Relaxed surfaces of Lu4Al2O9 (P21/c)

Miller indices refer to the conventional cell with roughly a = 7.2 Å, b = 10.3 Å, c = 11.0 Å, beta = 108.4°. A slab's termination, or an adsorbate's site, needn't be the most stable one. Unless it was free, the lattice is the bulk crystal's, which may come from another functional.

A (001) slab (8 Al, 16 Lu and 36 O atoms), relaxed in r2SCAN with the first 27 atoms held:
60
Lattice="7.1852 0 0 0 10.2669 0 0 0 27.088" pbc="T T F"
O 2.774 10.197 11.492
O 6.517 10.206 11.48
Al 2.669 8.492 11.73
O 1.056 7.822 11.849
O 1.014 5.061 11.908
O 4.706 5.215 11.935
Al 6.632 8.522 11.905
Lu 2.908 3.893 12.209
Lu 6.441 3.816 12.454
O 1.3 2.389 12.641
O 4.35 2.395 12.867
O 3.207 7.872 13.262
O 6.256 7.878 13.488
Lu 1.115 6.451 13.676
Lu 4.649 6.374 13.921
Al 0.925 1.745 14.224
O 2.851 5.052 14.194
O 6.543 5.206 14.221
O 6.501 2.445 14.281
Al 4.888 1.774 14.4
O 1.039 0.061 14.649
O 4.783 0.07 14.638
Lu 2.955 9.227 15.125
Lu 6.478 9.086 15.335
O 1.34 7.735 15.471
O 1.469 2.588 15.656
O 4.384 7.721 15.72
O 4.662 3.057 8.562
O 1.029 2.666 8.896
Al 2.911 3.289 9.059
Al 6.399 3.338 9.098
O 6.557 5.072 9.315
O 2.735 4.951 9.575
Lu 4.66 6.124 10.001
Lu 1.022 6.286 10.172
O 3.044 7.518 10.308
O 6.136 7.523 10.534
O 3.014 2.395 10.569
O 6.297 2.513 10.711
Lu 1.068 1.315 10.797
Lu 4.618 1.086 11.182
O 4.402 2.61 15.88
Lu 6.54 3.972 16.139
Lu 2.892 4.186 16.068
O 4.739 5.207 16.735
O 1.118 5.197 16.781
Al 0.994 6.926 17.038
O 3.004 0.062 17.119
O 6.53 7.502 17.064
O 6.506 10.202 17.128
Al 4.889 6.898 17.2
Lu 1.018 1.152 17.458
Lu 4.933 1.24 17.639
O 6.617 2.56 17.731
O 1.481 7.7 18.499
O 4.549 7.659 18.715
Lu 6.56 8.921 18.88
Lu 2.981 9.171 18.965
O 1.092 0.03 19.241
O 4.865 0.029 19.335

A (20-1) slab (24 Al, 48 Lu and 108 O atoms), relaxed in r2SCAN:
180
Lattice="10.2669 0 0 0 20.9922 0 0 0 26.6627" pbc="T T F"
O 1.666 10.279 7.462
O 2.595 16.918 7.804
O 2.795 13.384 7.9
Al 1.871 1.18 8.03
O 2.822 2.611 8.009
Al 1.677 11.965 7.991
O 0.194 12.892 8.028
O 0.369 6.243 8.055
Lu 1.119 8.391 8.104
O 2.362 20.543 8.137
O 0.302 1.905 8.156
Lu 1.321 15.007 8.245
O 10.15 16.818 8.205
Lu 1.192 18.479 8.211
Lu 1.128 4.208 8.258
O 2.832 8.028 9.216
O 2.704 4.931 9.412
O 7.743 7.768 9.376
Al 3.345 16.97 9.397
O 7.662 14.513 9.543
O 8.081 10.924 9.595
O 2.283 11.604 9.665
Lu 9.103 12.838 9.691
O 10.213 19.584 9.718
Lu 4.046 3.092 9.759
Lu 9.207 6.302 9.776
O 4.792 17.843 9.803
Al 8.527 19.638 9.789
O 7.885 0.203 9.946
O 4.727 1.085 9.917
Lu 9.285 1.944 9.899
O 10.144 4.106 9.93
Al 3.436 6.481 9.862
O 10.228 8.662 9.859
Al 8.511 9.271 9.867
Lu 3.745 9.962 9.926
O 5.064 11.593 9.946
Lu 3.834 13.355 9.854
Lu 8.914 16.287 9.85
Lu 3.857 20.005 9.905
O 5.115 6.381 9.952
O 0.102 14.665 10.007
O 2.782 15.396 9.973
O 7.717 18.182 9.962
O 2.303 18.313 10.008
O 7.57 2.698 10.846
Al 6.901 14.432 11.143
O 2.549 2.819 11.24
O 7.657 5.641 11.297
Lu 6.311 7.436 11.27
Al 1.672 11.692 11.307
O 2.411 20.786 11.335
Lu 6.306 0.856 11.377
Lu 6.57 11.121 11.407
O 5.189 14.249 11.386
O 2.657 6.522 11.462
O 7.838 9.191 11.495
O 5.038 9.262 11.487
O 0.017 12.058 11.528
Lu 6.155 17.83 11.469
O 5.179 3.692 11.579
Al 6.885 4.105 11.604
Lu 1.317 4.682 11.628
O 0.079 16.968 11.62
Lu 0.994 18.947 11.628
O 0.056 1.55 11.677
O 10.236 6.43 11.673
O 2.384 10.11 11.713
Lu 1.303 15.004 11.709
O 5.241 19.921 11.652
Al 1.774 1.34 11.801
Lu 1.182 8.248 11.775
O 7.703 12.984 11.764
O 2.6 13.113 11.767
O 7.506 15.976 11.782
O 7.693 18.455 13.023
O 2.604 18.635 13.044
O 7.858 0.472 13.142
Al 3.413 6.452 13.071
Al 8.508 9.187 13.107
O 2.817 15.57 13.121
O 7.557 3.914 13.238
O 5.118 6.707 13.194
O 5.067 11.655 13.241
O 5.203 1.249 13.337
Lu 4.009 3.075 13.267
O 0.069 4.094 13.326
Lu 8.909 5.87 13.348
O 10.216 8.971 13.309
Lu 4.123 13.709 13.282
Lu 9.022 16.564 13.291
Lu 3.775 20.466 13.315
O 2.424 1.43 13.425
Lu 9.143 2.268 13.396
Lu 3.889 9.772 13.372
Lu 9.256 12.627 13.381
O 10.201 14.68 13.422
O 5.082 17.365 13.353
O 2.725 4.871 13.521
O 7.951 10.765 13.542
O 10.251 19.628 13.469
O 7.738 7.701 13.619
O 2.559 7.881 13.64
Al 3.375 17.149 13.556
Al 8.546 19.884 13.592
Al 6.908 4.004 14.862
O 2.373 10.36 14.881
O 7.734 13.222 14.896
O 2.569 13.352 14.898
O 7.517 16.226 14.949
Lu 6.316 18.088 14.888
Lu 6.451 0.661 15.035
O 5.19 3.793 14.986
O 0.108 6.414 15.011
Lu 6.127 7.388 15.034
O 5.212 9.368 15.042
Lu 6.437 11.332 14.954
O 5.102 19.906 14.99
Al 1.752 1.239 15.058
O 0.046 1.651 15.084
O 5.151 14.277 15.135
Lu 1.022 8.506 15.194
O 2.705 17.144 15.168
O 10.171 17.074 15.175
O 7.79 19.813 15.201
Lu 1.172 4.488 15.286
O 7.545 5.549 15.328
O 0.056 12.086 15.276
Lu 1.437 15.215 15.256
O 7.682 2.525 15.423
Al 6.805 14.643 15.355
Lu 1.177 18.9 15.393
O 2.524 20.695 15.366
Al 1.768 11.904 15.52
O 2.437 2.645 15.817
O 5.011 1.237 16.732
O 9.861 4.258 16.746
O 2.751 5.141 16.717
O 7.437 8.023 16.655
O 2.584 8.154 16.7
O 7.916 10.94 16.69
O 5.235 11.671 16.655
O 10.197 14.742 16.717
Lu 8.879 16.374 16.737
O 10.249 19.955 16.711
Lu 4.151 3.4 16.763
Lu 8.991 6.331 16.757
Lu 3.78 10.049 16.813
Lu 8.967 12.98 16.808
Al 3.377 17.065 16.795
O 5.094 17.674 16.804
Al 8.57 19.855 16.8
Lu 9.179 2.252 16.904
Al 3.393 6.697 16.874
O 5.08 6.752 16.944
O 9.926 8.493 16.86
Lu 4.074 20.033 16.886
Lu 3.969 13.498 16.971
O 7.416 14.731 16.997
O 2.528 11.823 17.12
O 2.948 15.412 17.068
O 7.838 0.412 17.25
Al 8.479 9.366 17.265
O 2.609 18.568 17.286
O 7.966 18.308 17.446
Lu 6.262 1.136 18.405
Lu 6.454 11.328 18.418
O 5.435 3.438 18.506
O 7.495 5.793 18.526
Lu 6.325 7.856 18.452
O 5.017 9.518 18.457
Al 7.005 4.164 18.633
O 5.327 13.444 18.635
Lu 6.252 17.944 18.559
O 5.503 20.092 18.608
O 7.955 2.732 18.653
Al 6.81 14.371 18.671
O 7.929 12.952 18.763
O 7.728 9.417 18.859
O 6.8 16.056 19.201

A (011) slab (16 Al, 32 Lu and 72 O atoms), relaxed in r2SCAN with the first 54 atoms held:
120
Lattice="7.1852 0 0 3.4069 14.6814 0 0 0 30.1722" pbc="T T F"
Lu 8.145 4.787 11.931
O 6.257 9.905 12.148
O 1.061 2.552 12.173
O 4.554 2.679 12.265
O 2.764 9.994 12.277
O 4.463 13.519 12.488
Lu 2.782 7.815 12.654
Lu 4.522 11.254 12.786
Lu 6.306 7.765 12.902
Lu 8.055 11.025 12.902
Al 6.076 14.073 12.884
Al 10.039 13.968 13.027
O 3.004 5.651 13.082
O 6.053 5.485 13.236
O 6.614 12.544 13.512
O 9.663 12.386 13.674
O 2.774 0.754 13.936
O 6.517 0.768 13.934
O 4.477 8.192 14.036
O 8.221 8.194 14.022
O 8.204 4.44 14.189
Lu 1.079 2.127 14.343
Lu 4.602 1.878 14.388
Al 2.628 4.969 14.65
Al 6.591 4.824 14.751
O 3.172 3.357 15.049
O 4.747 10.869 14.959
O 7.791 10.681 15.124
O 6.217 3.169 15.213
Al 4.372 9.214 15.421
Al 8.335 9.068 15.523
Lu 9.885 11.911 15.829
Lu 6.361 12.16 15.784
O 2.759 9.598 15.984
O 6.486 5.846 16.136
O 2.743 5.844 16.15
O 4.446 13.27 16.238
O 8.19 13.284 16.236
O 1.3 1.652 16.498
O 4.35 1.494 16.66
O 4.91 8.553 16.936
Al 0.925 0.07 17.145
O 7.96 8.387 17.09
Lu 2.908 3.012 17.27
Lu 4.658 6.273 17.27
Al 8.294 14.646 17.288
Lu 6.441 2.783 17.386
Lu 8.182 6.222 17.518
O 6.501 0.519 17.684
O 1.014 4.044 17.895
O 6.409 11.359 17.908
O 4.706 4.132 18.024
O 2.717 11.486 17.999
Lu 2.819 9.251 18.241
O 2.764 1.503 7.5
O 4.499 3.851 7.822
O 0.96 3.729 7.934
Al 4.164 2.228 8.116
Al 1.352 2.111 8.214
Lu 6.36 4.882 8.573
Lu 2.734 5.308 8.692
O 7.92 6.321 8.701
O 4.751 6.276 8.79
O 6.26 12.702 9.098
O 9.908 12.734 9.091
O 4.565 9.333 9.358
O 4.751 1.499 9.544
O 8.034 9.289 9.544
O 0.869 1.281 9.635
Al 4.404 7.679 9.786
Al 8.231 7.601 9.87
Lu 8.078 13.577 9.897
O 2.737 7.234 10.029
Lu 6.296 10.632 9.957
Lu 2.685 10.683 9.959
Lu 4.524 13.537 10.017
O 2.737 4.222 10.519
O 6.418 4.194 10.598
O 4.48 11.57 10.735
O 8.109 11.707 10.886
Lu 6.36 1.884 11.098
Lu 2.872 1.989 11.135
O 6.481 14.57 11.238
O 4.839 7.175 11.435
O 9.432 14.487 11.441
O 7.883 6.987 11.534
Lu 4.615 4.962 11.722
Lu 6.348 9.076 18.45
O 3.081 7.05 18.639
O 6.124 6.863 18.737
O 4.939 14.232 18.732
O 7.889 14.149 18.934
Lu 8.091 12.048 19.037
Lu 4.604 12.153 19.074
O 2.854 2.331 19.287
O 6.483 2.467 19.437
O 4.546 9.844 19.574
O 8.226 9.816 19.653
O 8.227 6.803 20.143
Lu 6.439 0.501 20.156
Lu 1.093 3.355 20.214
Lu 4.667 3.406 20.215
Lu 2.885 0.461 20.275
Al 2.733 6.437 20.303
Al 6.56 6.359 20.387
O 10.095 12.757 20.537
O 2.93 4.748 20.629
O 6.212 12.539 20.628
O 6.399 4.705 20.814
O 1.056 1.304 21.081
O 4.703 1.335 21.074
O 6.213 7.762 21.383
O 3.043 7.717 21.471
Lu 8.23 8.729 21.48
Lu 4.603 9.156 21.6
Al 9.611 11.927 21.959
Al 6.8 11.81 22.057
O 2.818 10.308 22.238
O 6.464 10.186 22.35
O 8.2 12.535 22.672
